Relaxed structures from a DFT study of a free-standing (001) film of 6 cation layers cut from polar orthorhombic (Pca21) HfO2; polar axis c, with 1 × (F⁻ added on the positive face and H⁺ added on the negative face) per 26 Å² cell

They can include metastable forms, forms that only their symmetry keeps from distorting, and reference structures, such as a clean host or a free molecule. Many lattices were held, and may come from another functional. Learned potentials proposed many of the starting structures, and made any amorphous part.

A film (1 F, 1 H, 12 Hf and 24 O atoms), relaxed in r2SCAN+rVV10:
38
Lattice="5.0147 0 0 0 5.2247 0 0 0 29.7" pbc="T T F"
F 2.185 1.15 7.025
O 0.35 3.305 7.745
O 4.374 0.534 8.217
Hf 3.73 2.369 8.341
Hf 1.166 5.073 8.339
O 2.672 3.899 9.301
O 2.169 1.319 9.509
O 4.502 2.107 10.26
O 0.457 4.636 10.291
Hf 3.645 0.211 10.673
Hf 1.349 2.808 10.765
O 2.754 3.986 11.909
O 2.298 1.367 11.984
O 4.615 0.661 12.6
O 0.445 3.26 12.667
Hf 3.693 2.44 13.222
Hf 1.348 5.068 13.215
O 2.3 1.261 14.484
O 2.739 3.878 14.451
O 4.636 1.964 15.1
O 0.402 4.584 15.107
Hf 3.669 0.187 15.724
Hf 1.369 2.807 15.719
O 2.299 1.394 17.009
O 2.723 4.002 16.972
O 4.623 0.685 17.598
O 0.391 3.301 17.597
Hf 1.324 5.077 18.223
Hf 3.727 2.435 18.277
O 2.7 3.893 19.42
O 2.274 1.257 19.515
O 0.309 4.55 20.149
O 4.656 1.952 20.197
Hf 1.47 2.858 20.715
Hf 3.526 0.123 20.756
O 2.582 4.068 21.918
O 2.418 1.503 22.059
H 2.837 2.116 22.675

A film (1 F, 1 H, 12 Hf and 24 O atoms), relaxed in r2SCAN+rVV10:
38
Lattice="5.0147 0 0 0 5.2247 0 0 0 29.6" pbc="T T F"
F 2.189 1.145 7.019
O 0.353 3.296 7.736
O 4.378 0.525 8.207
Hf 3.733 2.359 8.332
Hf 1.17 5.064 8.33
O 2.675 3.89 9.293
O 2.173 1.309 9.501
O 4.506 2.097 10.251
O 0.46 4.626 10.282
Hf 3.647 0.201 10.664
Hf 1.352 2.799 10.757
O 2.757 3.977 11.902
O 2.301 1.358 11.975
O 4.619 0.652 12.591
O 0.448 3.25 12.66
Hf 3.696 2.43 13.214
Hf 1.35 5.059 13.207
O 2.743 3.869 14.446
O 2.304 1.251 14.473
O 4.639 1.952 15.094
O 0.406 4.576 15.1
Hf 3.671 0.178 15.718
Hf 1.37 2.796 15.711
O 2.303 1.381 16.993
O 2.729 3.989 16.969
O 4.624 0.676 17.603
O 0.393 3.29 17.584
Hf 1.325 5.06 18.221
Hf 3.721 2.432 18.262
O 2.706 3.878 19.422
O 2.285 1.264 19.487
O 0.318 4.528 20.135
O 4.648 1.946 20.224
Hf 3.534 0.129 20.714
Hf 1.481 2.854 20.754
O 2.549 4.117 21.911
O 2.339 1.44 22.065
H 1.941 0.727 22.581
